Relaxed point defects in AgCd2GaSe2S2 (Cm)

Each is one defect in a periodic cell, named by the atoms that it adds and removes. Nearby atoms may have rearranged, and its site needn't be the most stable one. Unless it was free, the lattice is the bulk crystal's, which may come from another functional.

Na in place of one Cd atom (Ag6Cd11Ga6NaS12Se12, charge -1), relaxed in r2SCAN+rVV10:
48
Lattice="4.3397 -6.0694 6.5022 4.3397 6.0694 6.5022 -10.6486 -6.0694 6.4925" pbc="T T T"
Ga -1.694 -1.994 2.887
S -1.871 -0.002 4.15
Se -5.483 -4.026 5.365
Se 2.011 -1.866 5.402
Se 2.014 1.879 5.397
Cd 0.577 -3.939 5.61
Na 0.134 0.01 5.805
Ag -3.04 -4.026 6.429
S -3.082 -6.07 7.964
S 4.423 -4.056 8.015
S -3.075 -2.002 7.992
S 4.432 0 8.031
S 4.428 4.051 8.015
Se 0.468 -3.996 8.328
Se -6.995 -6.063 8.382
Se 0.575 0 8.489
Cd -0.89 -6.067 9.259
Cd -0.917 -1.98 9.331
Cd -0.914 1.983 9.332
Cd -8.445 -8.063 9.396
Ga -4.808 -6.074 9.394
Cd -8.446 -4.063 9.392
Ga 2.642 -4.077 9.391
Ga -4.81 -2.026 9.415
Ga 2.718 -0.002 9.494
S -4.817 -8.096 10.742
S -4.815 -4.047 10.74
S 2.73 -2.06 10.78
S -4.8 -0.002 10.76
S 2.73 2.062 10.779
Se -1.215 -6.068 11.794
Se -1.141 -2.04 11.866
Se 6.36 0.008 11.872
Cd 4.92 -2.117 12.11
Cd -2.731 -8.102 12.199
Cd -2.73 -4.034 12.2
Cd -2.676 0 12.188
Ag 1.184 -6.072 12.906
Ag -6.251 -4.022 12.947
Ag 1.298 -2.046 12.933
Ag -6.257 -8.119 12.955
Ag -6.218 -0.005 12.953
S 1.267 -4.071 14.495
Se 4.809 -2.066 14.831
Se -2.66 -8.105 14.906
Se -2.659 -4.022 14.906
Cd -4.076 -6.062 15.832
Ga -0.47 -4.05 15.916

Na in place of one Cd atom (Ag6Cd11Ga6NaS12Se12, charge +1), relaxed in r2SCAN+rVV10:
48
Lattice="4.3397 -6.0694 6.5022 4.3397 6.0694 6.5022 -10.6486 -6.0694 6.4925" pbc="T T T"
Ga -1.57 -2.328 2.833
S -1.074 -0.768 4.441
Se 0.949 -1.477 5.078
Se 1.65 1.862 5.269
Se -5.434 -4.021 5.449
Cd 0.32 -3.912 5.786
Na -0.947 1.374 6.147
Ag 4.056 1.717 6.161
Ag -2.973 -4.151 6.441
S 4.477 -4.078 7.82
S 4.405 3.722 7.788
S -3.024 -6.125 8.036
S 4.352 -0.073 7.953
S -3.044 -2.223 8.109
Se 0.555 -0.051 8.244
Se -6.988 -6.065 8.461
Se 0.594 -4.018 8.48
Ga 2.805 -3.465 9.092
Cd -8.551 -8.079 9.246
Cd -0.843 -6.189 9.286
Cd -8.415 -3.995 9.315
Ga -4.777 -6.068 9.446
Cd -0.871 -1.93 9.359
Ga 2.626 -0.056 9.409
Ga -4.783 -2.1 9.518
Cd -0.721 1.906 9.455
S 2.631 1.819 10.736
S -4.781 -8.099 10.796
S -4.794 -4.111 10.839
S 2.894 -1.967 10.817
S -4.731 -0.034 10.81
Se 6.536 0.46 11.745
Se -1.06 -6.044 11.813
Se -1.071 -2.015 11.884
Cd 5.393 -1.772 12.11
Cd -2.63 -8.055 12.231
Cd -2.629 -4.031 12.207
Cd -2.623 0.001 12.258
Ag -6.104 -8.047 12.883
Ag 1.313 -2.037 12.932
Ag -6.194 -0.251 12.982
Ag 0.792 -6.156 13.559
S 1.372 -3.989 14.63
Se 4.935 -2.083 14.82
Se -2.593 -3.96 14.921
Se -2.613 -8.041 14.95
Cd -4.122 -5.987 15.695
Ga -0.428 -4.075 16.001

Na in place of one Cd atom (Ag6Cd11Ga6NaS12Se12, atomic moments summing to 0.7 μB), relaxed in r2SCAN+rVV10:
48
Lattice="4.3397 -6.0694 6.5022 4.3397 6.0694 6.5022 -10.6486 -6.0694 6.4925" pbc="T T T"
Ga -1.697 -1.972 2.903
S -1.867 0.009 4.159
S -1.599 -3.977 4.307
Se 2.008 -1.844 5.305
Se 1.994 1.824 5.333
Se -5.468 -4 5.385
Cd 0.564 -3.941 5.653
Na 0.059 -0.025 5.887
Ag -10.57 -6.053 6.494
Ag -3.028 -3.986 6.456
Ag 4.216 2.002 6.595
Ag 4.14 -1.959 6.681
S -3.086 -6.048 7.954
S 4.423 -4.039 8.008
S -3.053 -1.983 8.019
S 4.419 4.057 7.993
S 4.48 0.031 8.129
Se -6.98 -6.052 8.338
Se 0.481 -3.967 8.337
Se 0.614 0.015 8.524
Cd -0.897 -6.054 9.233
Cd -8.372 -8.084 9.288
Cd -8.374 -4.035 9.323
Ga -4.803 -6.068 9.399
Ga 2.642 -4.075 9.415
Ga -4.8 -2.027 9.431
Cd -0.906 -1.954 9.367
Cd -0.909 1.99 9.357
Ga 2.725 0.014 9.571
S -4.875 -8.075 10.755
S -4.87 -4.044 10.759
S 2.741 -2.064 10.81
S -4.814 0.015 10.763
Se -1.207 -6.057 11.766
Se -1.129 -2.035 11.896
Se 6.371 0.002 11.894
Cd -2.741 -8.084 12.115
Cd -2.734 -4.026 12.118
Cd 4.911 -2.132 12.148
Cd -2.658 0.019 12.127
Ag 1.14 -6.067 12.939
Ag 1.31 -2.042 12.97
S 1.287 -4.067 14.507
Se 4.82 -2.067 14.833
Se -2.629 -8.085 14.857
Se -2.625 -4.041 14.852
Cd -3.963 -6.063 15.865
Ga -0.455 -4.014 15.925

One Cd vacancy (Ag8Cd15Ga8S16Se16), relaxed in r2SCAN+rVV10:
63
Lattice="3.1544 8.0925 -6.4973 6.3088 0 -12.9947 -5.5251 16.185 -19.5017" pbc="T T T"
S 2.352 20.27 -34.837
Cd 4.4 20.212 -33.253
Ag 0.977 20.333 -32.626
S 0.868 18.207 -31.149
S 0.931 22.275 -31.004
Cd 2.949 18.201 -29.713
Ga 6.434 16.185 -29.229
S -0.836 16.185 -28.34
S -0.803 20.192 -28.339
Se 2.708 14.18 -27.174
Se 2.708 18.189 -27.174
Cd 1.246 20.25 -26.756
Cd 1.169 16.185 -26.705
Ag -2.226 16.185 -26.109
Ag -2.178 20.129 -26.129
Ag 4.978 14.077 -25.826
S -2.287 22.255 -24.652
S -2.223 18.187 -24.507
S 5.143 12.074 -24.32
Se 1.282 12.152 -24.023
Se 1.312 16.185 -23.987
Cd 7.516 12.107 -23.364
Cd -0.144 14.169 -23.085
Cd -0.144 18.201 -23.085
Ga 3.421 12.143 -22.879
Ga 3.48 16.185 -22.884
S -4.01 16.185 -21.817
S 3.326 10.155 -21.479
S 3.499 14.175 -21.529
Cd 5.724 10.078 -20.558
Se -0.317 14.181 -20.533
Se -0.317 18.188 -20.533
Cd -1.921 16.185 -20.378
Ag -5.177 16.185 -19.63
Ag 1.824 10.2 -19.329
Ag 2.04 14.285 -19.295
S 1.96 8.092 -17.922
Se 5.7 6.12 -17.839
Se 5.7 10.064 -17.839
S 1.988 12.203 -17.823
Se -1.858 16.185 -17.574
Se -1.873 12.125 -17.525
Cd 4.362 12.17 -16.866
Cd 4.225 8.092 -16.822
Ga 7.838 6.089 -16.674
Cd -3.359 14.168 -16.718
Ga 0.267 12.134 -16.381
S 0.345 10.102 -15.031
S 0.171 14.122 -14.982
Se 4.124 4.007 -14.308
Se 4.09 8.092 -14.293
Cd 2.624 6.029 -13.761
Cd 2.624 10.155 -13.761
Ag -1.114 9.992 -12.798
Se 2.445 6.243 -11.137
Se 2.445 9.941 -11.137
S -1.028 8.092 -10.866
Ga 4.684 2.003 -10.177
Ga 4.61 6.027 -10.21
Se 0.357 8.092 -9.058
Se 0.969 4.085 -7.811
Cd -0.585 6.107 -7.564
Ga 1.456 2.065 -3.713
